Relaxed structures from a DFT study of N on S's site in free-standing monolayer 1T-ZrS2

They can include metastable forms and reference structures, such as a clean host or a free molecule. Learned potentials proposed many of the starting structures, and made any amorphous part.

A slab (NS71Zr36, net moment 1 μB), relaxed in HSE06:
108
Lattice="22.0655 0 0 -11.0328 19.1093 0 0 0 19" pbc="T T F"
S 20.101 1.002 7.864
S 3.84 4.34 8.005
S 18.255 4.304 8.098
S 11.016 16.842 8.098
S 1.752 1.06 8.18
S 5.534 1.062 8.181
S 9.207 1.055 8.228
S -0.043 4.17 8.179
S 11.013 4.25 8.208
S 7.374 4.256 8.207
S 14.647 4.273 8.202
S -1.863 7.439 8.174
S 1.848 7.447 8.179
S 5.534 7.442 8.206
S 9.187 7.427 8.225
S 12.849 7.436 8.22
S 16.508 7.448 8.197
S -3.686 10.623 8.21
S -0.006 10.634 8.205
S 3.678 10.631 8.225
S 7.349 10.598 8.206
S 11.025 10.595 8.22
S 14.7 10.611 8.196
S 9.186 13.735 8.203
S -5.515 13.791 8.212
S -1.83 13.807 8.237
S 12.866 13.759 8.199
S -7.362 16.961 8.177
S -3.665 16.973 8.207
S 12.89 1.043 8.257
S 16.577 1.051 8.279
S 1.84 13.824 8.258
S 5.51 13.828 8.255
S 0.02 16.976 8.26
S 3.695 16.997 8.286
S 7.363 17.018 8.28
Zr 2.102 3.337 9.253
N 20.603 1.275 9.53
Zr 20.004 3.289 9.47
Zr 11.016 18.859 9.471
Zr 5.617 3.172 9.643
Zr 12.847 3.179 9.648
Zr 16.456 3.186 9.622
Zr -0.014 6.37 9.558
Zr 18.318 6.439 9.631
Zr 3.717 6.463 9.642
Zr -1.846 9.559 9.627
Zr 1.823 9.577 9.621
Zr 16.529 9.574 9.646
Zr 7.338 12.722 9.646
Zr 14.718 12.712 9.647
Zr 9.148 15.844 9.626
Zr 12.898 15.827 9.634
Zr -5.516 15.916 9.629
Zr -7.361 19.097 9.561
Zr -3.666 19.085 9.624
Zr 14.777 0 9.723
Zr 18.618 0.133 9.723
Zr 9.222 3.181 9.652
Zr 7.37 6.378 9.672
Zr 11.027 6.376 9.667
Zr 14.678 6.381 9.666
Zr 9.196 9.546 9.666
Zr 12.86 9.548 9.66
Zr 5.527 9.582 9.65
Zr -3.672 12.743 9.651
Zr 0.004 12.749 9.681
Zr 11.026 12.705 9.667
Zr 3.683 12.765 9.669
Zr -1.829 15.923 9.682
Zr 1.857 15.935 9.725
Zr 5.549 15.982 9.721
Zr 0.025 19.101 9.672
S 3.583 2.188 10.919
S 1.847 5.194 10.918
S -1.847 5.253 10.993
S -0.003 8.439 11.038
S -9.247 18.069 10.997
S -5.565 18.071 11.041
S 7.34 2.112 11.094
S 11.02 2.125 11.104
S 14.683 2.157 11.113
S 18.294 2.281 11.097
S 5.502 5.3 11.06
S 9.186 5.3 11.098
S 12.854 5.308 11.095
S 16.531 5.345 11.067
S -3.677 8.497 11.086
S 3.661 8.486 11.092
S 7.344 8.491 11.097
S 11.027 8.49 11.111
S 14.707 8.504 11.091
S -5.513 11.679 11.088
S -1.843 11.66 11.087
S 1.837 11.656 11.092
S 5.511 11.666 11.101
S 9.184 11.663 11.094
S 12.88 11.669 11.092
S 7.369 14.822 11.113
S 11.055 14.828 11.07
S -7.351 14.861 11.089
S -3.695 14.867 11.089
S -0.008 14.858 11.13
S 3.694 14.859 11.135
S 9.285 17.886 11.1
S -1.859 18.056 11.094
S 1.843 18.063 11.136
S 5.607 18.1 11.123

A slab (NS71Zr36, charge +2, net moment 1 μB), relaxed in rev-vdW-DF2:
108
Lattice="21.9866 0 0 -10.9933 19.041 0 0 0 19" pbc="T T F"
S 3.837 4.333 7.878
S 1.814 1.007 7.96
S 20.133 1.046 7.976
S 5.546 1.087 8.021
S -0.053 4.244 7.96
S 18.165 4.299 8.014
S -1.885 7.425 8.033
S 1.881 7.434 8.025
S 0 10.589 8.042
S 10.973 16.756 8.014
S -7.339 16.87 8.03
S -3.654 16.92 8.038
S 9.185 1.088 8.095
S 12.828 1.094 8.119
S 7.359 4.26 8.126
S 5.536 7.417 8.127
S 16.424 7.42 8.125
S -3.701 10.573 8.08
S 3.703 10.584 8.098
S 14.623 10.557 8.148
S -5.519 13.721 8.078
S 5.528 13.736 8.121
S 12.806 13.687 8.123
S -1.833 13.751 8.054
S 1.85 13.754 8.076
S 0.011 16.939 8.074
S 3.68 16.934 8.093
S 16.54 1.041 8.179
S 10.998 4.258 8.171
S 14.626 4.252 8.169
S 9.173 7.412 8.196
S 12.806 7.407 8.203
S 7.354 10.568 8.172
S 10.986 10.559 8.202
S 9.163 13.712 8.169
S 7.338 16.975 8.179
Zr 2.055 3.304 9.06
N 21.009 1.551 9.346
Zr 19.978 3.399 9.389
Zr 0.014 6.395 9.388
Zr 11.102 18.773 9.389
Zr -7.282 19.029 9.384
Zr 14.612 0.005 9.528
Zr 18.254 6.447 9.541
Zr -1.832 9.546 9.489
Zr 1.821 9.549 9.487
Zr -3.656 12.699 9.513
Zr -0.002 12.707 9.508
Zr 5.478 15.825 9.528
Zr 12.879 15.756 9.539
Zr -5.475 15.856 9.484
Zr -1.822 15.86 9.506
Zr 1.828 15.865 9.527
Zr -3.646 19.018 9.484
Zr -0.011 19.031 9.548
Zr 5.583 3.162 9.554
Zr 9.188 3.177 9.592
Zr 12.809 3.185 9.633
Zr 16.426 3.186 9.61
Zr 3.699 6.428 9.556
Zr 7.34 6.353 9.629
Zr -5.514 9.548 9.584
Zr 5.514 9.543 9.594
Zr -7.313 12.664 9.582
Zr 3.65 12.69 9.551
Zr 7.331 12.673 9.633
Zr 9.14 15.807 9.61
Zr 10.985 6.355 9.667
Zr 14.628 6.361 9.655
Zr 9.164 9.508 9.667
Zr 12.815 9.515 9.662
Zr 10.99 12.662 9.653
Zr 7.231 18.984 9.755
S 3.53 2.171 10.773
S 1.813 5.144 10.775
S -1.804 5.314 10.917
S 0.002 8.431 10.916
S -9.124 17.996 10.916
S -5.524 18.001 10.911
S 7.302 2.081 10.999
S 10.976 2.087 11.044
S 14.652 2.092 11.048
S 18.381 2.195 10.981
S 5.454 5.264 11.001
S 16.515 5.308 11.043
S -3.638 8.487 11.002
S 3.622 8.457 11.002
S -1.825 11.634 10.959
S 1.814 11.629 10.974
S 5.464 11.636 11.046
S -5.468 11.653 11.021
S -7.293 14.821 10.999
S -3.663 14.819 10.957
S -0.006 14.808 10.969
S 3.656 14.816 10.997
S 7.306 14.816 11.048
S 11.024 14.821 11.041
S -1.849 17.972 10.971
S 1.833 17.974 10.995
S 9.26 17.993 10.981
S 9.142 5.264 11.082
S 12.824 5.277 11.104
S 7.299 8.458 11.082
S 10.99 8.46 11.122
S 14.681 8.479 11.083
S 9.151 11.641 11.103
S 12.852 11.649 11.082
S 5.452 17.958 11.07

A slab (NS71Zr36, charge +1), relaxed in rev-vdW-DF2:
108
Lattice="21.9866 0 0 -10.9933 19.041 0 0 0 19" pbc="T T F"
S 20.031 0.991 7.825
S 3.828 4.326 8.009
S 1.754 1.039 8.127
S -0.055 4.173 8.128
S 18.177 4.306 8.094
S 10.985 16.763 8.092
S 5.525 1.07 8.159
S 9.179 1.06 8.221
S 7.343 4.246 8.22
S 10.974 4.245 8.233
S 14.593 4.269 8.216
S -1.877 7.419 8.163
S 1.857 7.423 8.16
S 5.516 7.409 8.219
S 16.444 7.422 8.217
S -3.685 10.582 8.212
S -0.005 10.602 8.195
S 3.675 10.592 8.22
S 7.331 10.554 8.232
S 14.637 10.566 8.232
S -5.503 13.732 8.211
S 9.161 13.677 8.215
S 12.818 13.703 8.215
S -1.823 13.757 8.226
S 1.837 13.778 8.25
S -7.339 16.879 8.162
S -3.646 16.909 8.195
S 0.025 16.917 8.25
S 12.848 1.046 8.253
S 16.518 1.05 8.269
S 9.157 7.402 8.257
S 12.798 7.412 8.256
S 10.986 10.551 8.255
S 5.497 13.777 8.252
S 3.687 16.939 8.281
S 7.336 16.954 8.269
Zr 2.072 3.312 9.237
N 20.545 1.283 9.507
Zr 19.94 3.301 9.461
Zr -0.012 6.358 9.524
Zr 10.997 18.791 9.461
Zr -7.324 19.025 9.522
Zr 16.405 3.169 9.638
Zr -1.832 9.531 9.63
Zr 1.817 9.55 9.624
Zr 9.115 15.796 9.637
Zr -5.487 15.862 9.629
Zr -3.646 19.014 9.624
Zr 14.729 -0.002 9.741
Zr 18.554 0.134 9.722
Zr 5.589 3.156 9.668
Zr 9.192 3.166 9.677
Zr 12.81 3.16 9.674
Zr 10.984 6.349 9.72
Zr 3.695 6.435 9.668
Zr 7.339 6.353 9.71
Zr 14.62 6.354 9.718
Zr 18.248 6.416 9.666
Zr 9.158 9.512 9.719
Zr 12.809 9.511 9.719
Zr 16.47 9.54 9.681
Zr 5.506 9.551 9.676
Zr -3.653 12.701 9.663
Zr 0.009 12.71 9.689
Zr 3.673 12.725 9.68
Zr 7.309 12.687 9.672
Zr 10.981 12.658 9.716
Zr 14.665 12.666 9.68
Zr 12.849 15.767 9.664
Zr -1.814 15.868 9.689
Zr 1.859 15.883 9.735
Zr 5.53 15.93 9.739
Zr 0.031 19.033 9.681
S 3.547 2.167 10.924
S 1.819 5.162 10.925
S -1.826 5.239 11.013
S -0.006 8.404 11.049
S -9.201 18.013 11.012
S -5.551 18.007 11.048
S 7.309 2.091 11.118
S 10.979 2.113 11.143
S 14.636 2.146 11.149
S 18.24 2.274 11.119
S 5.464 5.27 11.103
S 16.48 5.318 11.116
S -3.655 8.473 11.117
S 3.634 8.458 11.118
S -5.489 11.641 11.133
S -1.834 11.62 11.112
S 1.828 11.613 11.118
S 5.487 11.625 11.142
S -7.315 14.813 11.116
S -3.68 14.817 11.111
S 7.344 14.776 11.147
S 11.014 14.787 11.114
S 9.258 17.832 11.119
S -1.855 17.99 11.119
S 9.146 5.27 11.154
S 12.809 5.279 11.156
S 7.305 8.46 11.154
S 10.982 8.456 11.175
S 14.661 8.475 11.155
S 9.144 11.628 11.154
S 12.838 11.633 11.154
S -0.006 14.806 11.153
S 3.681 14.804 11.165
S 1.836 18 11.166
S 5.594 18.039 11.154

A slab (NS71Zr36, net moment 1 μB), relaxed in rev-vdW-DF2:
108
Lattice="21.9866 0 0 -10.9933 19.041 0 0 0 19" pbc="T T F"
S 1.894 1.021 7.97
S 20.092 1.021 7.972
S 3.646 4.221 8.027
S 18.343 4.22 8.026
S 0 4.305 7.972
S 10.993 16.944 8.03
S 5.522 1.043 8.058
S 9.166 1.046 8.097
S 12.821 1.046 8.097
S 16.466 1.042 8.059
S 7.335 4.228 8.058
S 10.994 4.222 8.075
S 14.652 4.228 8.056
S -1.832 7.435 8.059
S 1.832 7.435 8.059
S 5.497 7.413 8.059
S 9.16 7.406 8.062
S 12.826 7.406 8.062
S 16.49 7.413 8.057
S -3.657 10.589 8.1
S 0 10.59 8.113
S 3.657 10.589 8.099
S 7.321 10.584 8.08
S 10.993 10.579 8.065
S 14.666 10.584 8.079
S 9.155 13.747 8.062
S 12.832 13.747 8.062
S -5.484 13.753 8.101
S -1.829 13.754 8.124
S 1.828 13.754 8.123
S 5.485 13.754 8.101
S -7.303 16.909 8.06
S -3.655 16.919 8.114
S 0 16.92 8.122
S 3.655 16.919 8.114
S 7.304 16.91 8.062
Zr 3.645 0.01 9.49
Zr 18.341 0.01 9.495
Zr 0 0.185 9.52
Zr -1.677 3.084 9.52
Zr 1.674 3.085 9.52
Zr 5.443 3.177 9.47
Zr 9.147 3.172 9.532
Zr 12.838 3.173 9.531
Zr 16.54 3.176 9.467
Zr 0.001 6.327 9.491
Zr 3.643 6.301 9.472
Zr 7.316 6.339 9.504
Zr 10.994 6.344 9.512
Zr 14.673 6.339 9.504
Zr 18.346 6.301 9.469
Zr -5.489 9.51 9.534
Zr 5.489 9.51 9.535
Zr 9.157 9.524 9.515
Zr 12.829 9.523 9.514
Zr -7.334 12.707 9.538
Zr 7.335 12.707 9.537
Zr 10.993 12.71 9.509
Zr 9.191 15.912 9.474
Zr 12.795 15.91 9.473
Zr 7.318 0.008 9.561
Zr 10.993 0.005 9.565
Zr 14.668 0.008 9.56
Zr -1.834 9.508 9.561
Zr 1.834 9.509 9.562
Zr -3.669 12.692 9.569
Zr -0.001 12.69 9.578
Zr 3.668 12.691 9.568
Zr -5.509 15.873 9.563
Zr -1.838 15.871 9.578
Zr 1.836 15.871 9.578
Zr 5.509 15.871 9.564
N 0 2.117 10.219
S 3.626 2.118 10.937
S 18.361 2.12 10.937
S -1.816 5.256 10.937
S 1.815 5.255 10.938
S 5.478 5.278 10.948
S 16.508 5.279 10.946
S -9.182 18.016 10.938
S 9.183 18.016 10.94
S 7.306 2.139 10.971
S 10.994 2.133 10.993
S 14.682 2.14 10.971
S 9.155 5.298 10.97
S 12.832 5.298 10.969
S -3.672 8.43 10.972
S 0 8.441 10.988
S 3.672 8.43 10.973
S 7.333 8.452 10.972
S 10.993 8.462 10.967
S 14.653 8.452 10.971
S -5.51 11.627 10.998
S -1.838 11.628 11.021
S 1.838 11.628 11.02
S 5.51 11.628 10.997
S 9.172 11.637 10.974
S 12.815 11.636 10.974
S -7.36 14.819 10.976
S -3.674 14.809 11.022
S 0 14.81 11.03
S 3.673 14.809 11.021
S 7.36 14.819 10.976
S 10.994 14.831 10.952
S -5.515 17.995 10.988
S -1.836 17.994 11.019
S 1.836 17.994 11.019
S 5.514 17.995 10.989

A slab (NS71Zr36, charge -1), relaxed in rev-vdW-DF2:
108
Lattice="21.9866 0 0 -10.9933 19.041 0 0 0 19" pbc="T T F"
S 1.898 1.02 7.964
S 20.089 1.02 7.964
S 3.651 4.224 8.027
S 18.336 4.224 8.027
S 0 4.307 7.964
S 10.993 16.94 8.027
S 5.523 1.044 8.065
S 9.166 1.048 8.109
S 12.82 1.048 8.109
S 16.464 1.044 8.065
S 7.338 4.229 8.069
S 10.993 4.223 8.091
S 14.649 4.229 8.069
S -1.833 7.435 8.064
S 1.833 7.436 8.064
S 5.499 7.415 8.069
S 9.161 7.406 8.075
S 12.825 7.406 8.075
S 16.488 7.415 8.069
S -3.659 10.589 8.109
S 0 10.59 8.12
S 3.659 10.589 8.109
S 7.321 10.584 8.092
S 10.993 10.578 8.076
S 14.666 10.584 8.092
S 9.154 13.745 8.07
S 12.832 13.745 8.07
S -5.486 13.752 8.11
S -1.829 13.754 8.131
S 1.829 13.754 8.132
S 5.486 13.753 8.11
S -7.303 16.91 8.065
S -3.655 16.92 8.121
S 0 16.922 8.132
S 3.655 16.92 8.122
S 7.303 16.91 8.065
Zr 3.645 0.011 9.492
Zr 18.341 0.012 9.493
Zr 0 0.183 9.508
Zr -1.675 3.083 9.509
Zr 1.674 3.083 9.508
Zr 5.443 3.177 9.474
Zr 9.147 3.172 9.547
Zr 12.839 3.172 9.547
Zr 16.542 3.178 9.474
Zr 0.001 6.326 9.491
Zr 3.642 6.3 9.475
Zr 7.315 6.339 9.517
Zr 10.994 6.343 9.526
Zr 14.672 6.34 9.517
Zr 18.346 6.3 9.474
Zr -5.488 9.51 9.547
Zr 5.488 9.51 9.548
Zr 9.157 9.523 9.527
Zr 12.829 9.523 9.527
Zr -7.334 12.707 9.548
Zr 7.334 12.707 9.548
Zr 10.993 12.71 9.518
Zr 9.19 15.912 9.475
Zr 12.795 15.911 9.475
Zr 7.319 0.008 9.569
Zr 10.993 0.005 9.575
Zr 14.668 0.009 9.569
Zr -1.834 9.509 9.567
Zr 1.834 9.509 9.568
Zr -3.669 12.692 9.576
Zr 0 12.689 9.584
Zr 3.669 12.692 9.576
Zr -5.509 15.873 9.569
Zr -1.837 15.871 9.585
Zr 1.836 15.871 9.585
Zr 5.508 15.873 9.569
N 0 2.116 10.209
S 3.619 2.12 10.936
S 18.368 2.12 10.936
S -1.813 5.248 10.935
S 1.812 5.248 10.936
S -9.188 18.021 10.936
S 9.188 18.021 10.936
S 7.301 2.138 10.98
S 10.993 2.132 11.006
S 14.686 2.139 10.98
S 5.476 5.278 10.954
S 9.154 5.299 10.983
S 12.832 5.299 10.983
S 16.51 5.278 10.954
S -3.669 8.428 10.98
S 0 8.438 10.991
S 3.669 8.428 10.98
S 7.333 8.452 10.984
S 10.993 8.463 10.979
S 14.653 8.452 10.983
S -5.51 11.629 11.007
S -1.838 11.627 11.027
S 1.838 11.628 11.027
S 5.51 11.629 11.007
S 9.173 11.638 10.984
S 12.814 11.638 10.984
S -7.362 14.823 10.981
S -3.675 14.809 11.028
S 0 14.81 11.036
S 3.675 14.809 11.028
S 7.362 14.824 10.981
S 10.994 14.834 10.954
S -5.518 17.996 10.993
S -1.837 17.993 11.028
S 1.837 17.993 11.028
S 5.518 17.996 10.993
